Relaxed surfaces of Sr3CaRhO6 (R-3c)

Miller indices refer to the conventional cell with roughly a = 9.6 Å, c = 11.4 Å. A slab's termination, or an adsorbate's site, needn't be the most stable one. Unless it was free, the lattice is the bulk crystal's, which may come from another functional.

A (11-20) slab (6 Ca, 36 O, 6 Rh and 18 Sr atoms, net moment 6 μB), relaxed in r2SCAN:
66
Lattice="6.7549 0 0 -0.3509 9.4729 0 0 0 28.7145" pbc="T T F"
Sr 2.276 4.19 7.939
O 0.299 5.928 7.914
O 2.519 8.462 7.925
Sr 0.895 0.722 7.951
Sr 4.786 7.192 8.336
O 2.92 1.875 8.571
O 0.249 3.039 8.561
O 5.43 0.158 8.84
O 4.494 4.753 8.83
Ca 4.962 2.456 9.321
Rh 6.5 4.831 9.445
Rh 3.427 0.081 9.457
Ca 1.408 7.191 9.481
O 1.687 4.974 10.146
O 1.136 9.414 10.165
O 6.129 6.554 10.452
O 3.443 7.826 10.465
Sr 1.584 2.465 10.861
O 3.946 1.173 11.08
O 5.977 3.735 11.07
Sr 3.929 5.424 11.269
Sr 5.645 8.948 11.282
Sr 0.56 5.473 12.565
Sr 2.256 8.924 12.567
O 0.491 1.214 12.748
O 2.65 3.699 12.725
Sr 4.949 2.478 13.013
O 2.789 6.55 13.357
O 0.055 7.824 13.352
O 5.096 4.976 13.714
O 4.48 9.444 13.721
Ca 4.806 7.206 14.339
Rh 6.736 0.115 14.357
Ca 1.56 2.497 14.376
Rh 3.183 4.852 14.357
O 1.886 0.259 14.994
O 1.271 4.728 15
O 6.311 1.879 15.363
O 3.578 3.153 15.357
Sr 1.418 7.225 15.702
O 3.717 6.004 15.99
O 5.875 8.489 15.967
Sr 4.11 0.78 16.147
Sr 5.806 4.23 16.15
Sr 0.721 0.756 17.433
Sr 2.437 4.28 17.446
O 0.389 5.968 17.645
O 2.42 8.531 17.634
Sr 4.782 7.238 17.853
O 2.923 1.877 18.25
O 0.238 3.149 18.262
O 5.23 0.289 18.55
O 4.679 4.729 18.569
Ca 4.958 2.512 19.233
Rh 3.29 0.15 19.258
Rh -0.133 4.872 19.27
Ca 1.404 7.247 19.394
O 1.287 0.073 19.875
O 1.872 4.95 19.885
O 3.447 7.829 20.144
O 6.117 6.665 20.153
Sr 1.58 2.511 20.378
O 3.847 1.242 20.789
O 6.068 3.775 20.8
Sr 4.09 5.514 20.775
Sr 5.472 8.981 20.764

A (10-11) slab (4 Ca, 24 O, 4 Rh and 12 Sr atoms, net moment 4 μB), relaxed in r2SCAN with the first 16 atoms held:
44
Lattice="6.7549 0 0 -0.166 6.7529 0 0 0 28.3938" pbc="T T F"
Rh 6.219 6.374 11.902
O 5.718 4.45 12.251
O 1.368 6.035 12.447
Sr 4.598 2.199 12.689
O 2.308 3.311 13.356
Ca 1.206 1.286 13.61
Sr 3.596 5.545 13.61
O 5.964 0.135 13.863
Sr 0.211 4.626 14.531
O 3.218 1.008 14.773
O 4.743 3.451 14.968
Rh 2.832 2.903 15.317
O 0.921 2.355 15.667
O 2.446 4.798 15.862
Sr 5.453 1.179 16.104
O 6.455 5.671 16.772
Sr 0.411 4.524 7.956
O 3.574 1.202 8.116
O 5.03 3.568 8.334
Rh 3.135 2.941 8.602
O 1.181 2.449 8.841
O 2.54 4.831 9.118
Sr 5.723 1.399 9.344
O 6.608 5.87 9.873
Sr 2.24 0.375 10.133
Ca 4.584 4.795 10.187
O 3.52 2.7 10.495
Sr 1.236 3.778 11.183
O 4.467 0.001 11.364
O 0.128 1.56 11.569
Sr 2.056 0.259 17.034
Ca 4.461 4.522 16.98
O 3.364 2.493 17.234
Sr 1.065 3.592 18.07
O 4.105 6.475 18.129
O -0.014 1.347 18.363
Rh 6.031 6.153 18.747
O 5.444 4.214 19.064
Sr 4.437 1.959 19.335
O 1.282 5.931 19.319
O 2.361 2.834 20.18
Sr 3.444 5.156 20.209
Ca 0.93 1.12 20.392
O 5.607 0.052 20.528

A (12-32) slab (8 Ca, 48 O, 8 Rh and 24 Sr atoms, net moment 8 μB), relaxed in r2SCAN:
88
Lattice="9.4348 0 0 -0.2647 11.8389 0 0 0 26.5175" pbc="T T F"
Ca 6.818 3.227 7.669
O 7.862 5.192 7.876
O 8.976 2.492 7.97
Sr 0.089 6.889 8.112
O 4.901 2.237 8.18
O 1.36 4.741 8.287
Sr 2.068 2.107 8.416
O 0.594 11.603 8.721
Sr 5.3 0.015 8.826
O 7.279 10.893 8.898
Rh 9.118 4.059 9.078
Rh 8.949 9.984 9.104
O 1.293 8.809 9.287
O 7.97 8.263 9.516
Sr 3.581 7.95 9.7
Sr 6.752 6.046 9.921
O 7.386 3.444 9.954
O 4.293 5.506 9.967
Sr 8.562 1.077 10.103
O 3.359 1.017 10.418
O 0.877 2.995 10.403
O 9.229 5.649 10.369
Ca 1.917 10.837 10.362
Ca 2.054 4.997 10.452
O 4.119 10.172 10.472
Sr 5.044 3.002 10.66
O 6.178 0.639 10.984
O 9.127 10.378 11.013
Sr 6.59 9.76 11.184
O 5.374 7.626 11.484
O 2.533 6.984 11.635
Sr 0.189 7.831 11.556
Rh 4.173 11.83 11.8
Rh 4.312 5.955 11.934
O 6.082 4.949 12.198
Sr 8.431 4.035 12.285
O 3.232 4.302 12.338
Sr 2.041 2.047 12.461
O 8.989 1.36 12.629
O 2.447 11.181 12.622
O 4.511 1.621 13.04
Sr 3.568 8.88 13.066
Ca 6.743 0.975 13.18
O 5.254 10.815 13.196
Ca 6.615 6.899 13.338
O 7.839 8.898 13.322
O 8.847 6.253 13.478
Sr 0.09 10.833 13.451
O 4.369 6.514 13.889
O 1.212 8.532 13.896
Sr 1.882 5.827 14.056
O 0.691 3.572 14.18
Sr 4.927 3.839 14.233
O 7.276 2.925 14.32
Rh 9.046 1.919 14.584
Rh 8.92 7.883 14.717
O 1.39 0.89 14.883
Sr 3.734 0.043 14.961
O 7.984 0.248 15.034
Sr 6.504 9.953 15.334
O 7.18 7.235 15.534
O 3.967 9.336 15.505
Sr 8.314 4.872 15.857
O 8.974 9.542 16.045
O 4.129 2.225 16.149
Ca 1.869 2.877 16.065
O 3.046 4.879 16.114
O 0.564 6.857 16.099
Ca 1.742 8.876 16.155
Sr 4.796 6.797 16.415
Sr 6.606 1.828 16.596
O 9.065 2.368 16.55
O 5.972 4.43 16.564
Sr 0.078 11.763 16.818
O 5.123 11.451 17.001
O 2.366 10.904 17.231
Rh 4.24 3.815 17.44
Rh 4.144 9.729 17.414
O 5.815 8.82 17.62
Sr 8.058 7.859 17.691
O 3.064 8.111 17.796
Sr 1.855 5.768 18.102
O 2.564 3.133 18.23
O 8.457 5.637 18.338
Sr 3.834 0.986 18.406
O 4.382 5.382 18.547
O 5.496 2.682 18.642
Ca 6.54 4.647 18.848

A (21-31) slab (8 Ca, 48 O, 8 Rh and 24 Sr atoms, net moment 8 μB), relaxed in r2SCAN with the first 41 atoms held:
88
Lattice="6.7549 0 0 -0.5168 14.966 0 0 0 29.3072" pbc="T T F"
Sr 5.804 0.245 11.916
Rh 6.385 5.898 11.971
Sr 0.211 11.551 12.025
O 3.707 1.951 12.361
Sr 1.418 3.245 12.447
O 1.534 5.845 12.61
Ca 1.206 8.159 12.73
O 4.743 10.705 12.951
O 2.446 12.311 13.132
O 5.884 4.346 13.16
Sr 1.902 14.813 13.155
O 5.964 7.25 13.481
Rh 2.832 10.377 13.512
O -0.3 13.503 13.542
O 0.297 1.442 13.864
Sr 3.762 5.94 13.868
O 3.218 8.442 13.892
O 0.921 10.048 14.073
Ca 4.458 12.594 14.294
O 4.131 14.909 14.413
Sr 4.764 2.542 14.577
O 2.474 3.836 14.663
Sr 5.453 9.202 14.999
Sr 0.377 5.543 15.107
Rh 6.034 14.855 15.053
O 3.356 10.908 15.443
Sr 1.067 12.203 15.529
O 1.183 14.802 15.692
Ca 1.372 2.151 15.812
O 4.909 4.696 16.033
O 2.612 6.303 16.214
Sr 2.068 8.805 16.237
O 5.533 13.303 16.242
O 6.13 1.242 16.563
Rh 2.998 4.368 16.594
O -0.134 7.495 16.625
O -0.054 10.399 16.946
O 3.384 2.434 16.974
Sr 3.411 14.898 16.951
O 1.087 4.04 17.155
Ca 4.624 6.586 17.376
O -0.352 13.677 7.931
O 4.191 12.174 8.434
Sr 4.248 14.646 8.47
O 2.644 0.992 8.618
Rh 5.977 12.102 8.96
Sr 0.689 2.513 9.177
Sr 0.957 9.47 9.512
O 1.159 11.865 9.617
Ca 1.064 14.163 9.59
O 5.214 1.719 9.872
O 5.624 10.362 10.066
O 2.758 3.42 10.18
Sr 2.169 5.758 10.307
Rh 3.218 1.451 10.443
O 0.113 4.501 10.532
O 5.778 13.227 10.52
O 0.276 7.501 10.738
Sr 3.507 11.886 10.789
O 3.072 14.457 10.783
O 1.283 1.068 11.027
Ca 4.826 3.706 11.109
O 4.407 6.026 11.347
Sr 4.713 8.557 11.546
O 2.32 9.772 11.516
O 4.338 8.895 17.478
Sr 4.468 11.521 17.604
O 2.181 12.834 17.815
Sr 5.543 3.191 17.924
Rh 6.281 8.826 18.15
Sr 0.085 14.524 18.245
Sr 1.239 6.299 18.43
O 3.42 4.823 18.552
O 1.553 8.711 18.728
Ca 1.162 11.024 18.984
O 4.651 13.679 19.068
Sr 2.074 2.643 19.151
O 5.763 7.279 19.249
O 2.942 0.413 19.309
O 6.584 1.789 19.578
O 5.859 10.212 19.579
Rh 2.703 13.326 19.742
Sr 3.795 8.957 19.82
O 3.198 11.325 19.958
O 0.794 12.989 20.165
Ca 4.931 0.541 20.404
Sr 5.348 12.184 20.904
O 3.503 13.719 21.446
